Relaxed crystal structures

Fe3Sn (P63/mmc), relaxed in PBE:
{"group": "P6_3/mmc", "cell": {"a": 5.46, "c": 4.316}, "sites": [["Sn", "2c", "1/3", "2/3", 0.25], ["Fe", "6h", 0.8491, 0.6982, 0.25]]}
